Relaxed structures: P63/mmc Cd(0001) on Fm-3m Be2C(111)

1 cell of Cd(0001) on 1 of Be2C(111), with [1-210] along [10-1]; the film is strained by +2.6% and +2.6% in the plane and −5.7% along its normal. The learned potential PET-MAD placed the film on the substrate, for up to three pairs of terminations. DFT then relaxed up to 6 Å on each side of the interface, with the rest of the substrate held and the rest of the film rigid, and the same atoms of each slab alone.

The interface (Be16C8Cd5), relaxed in r2SCAN+rVV10:
29
Lattice="3.0583 0 0 -1.5291 2.6486 0 0 0 44.8" pbc="T T F"
Be 1.53 0.885 6.779
C 0.001 1.766 7.252
Be 0.001 0.001 7.874
Be 0.001 1.767 9.128
C 0 0.001 9.765
Be 1.53 0.883 10.374
Be 0 0 11.616
C 1.529 0.883 12.24
Be 0 1.766 12.864
Be 1.529 0.883 14.113
C 0 1.766 14.737
Be 0 0 15.361
Be 0 1.766 16.61
C 0 0 17.234
Be 1.529 0.883 17.858
Be 0 0 19.107
C 1.529 0.883 19.731
Be 0 1.766 20.356
Be 1.529 0.883 21.601
C 0 1.766 22.225
Be 3.058 0 22.835
Be -0.001 1.766 24.124
C 3.057 0.001 24.73
Be 1.529 0.883 25.285
Cd 0 0.001 27.56
Cd -0.008 1.775 30.221
Cd -1.521 2.647 32.822
Cd 0.007 1.762 35.401
Cd -1.521 2.646 38.092

The strained slab of P63/mmc Cd(0001) alone (Cd5), relaxed in r2SCAN+rVV10:
5
Lattice="3.0583 0 0 -1.5291 2.6486 0 0 0 24" pbc="T T F"
Cd -1.525 2.646 6.711
Cd 0.001 1.767 9.386
Cd -1.521 2.646 11.997
Cd 0.007 1.761 14.576
Cd -1.521 2.644 17.266
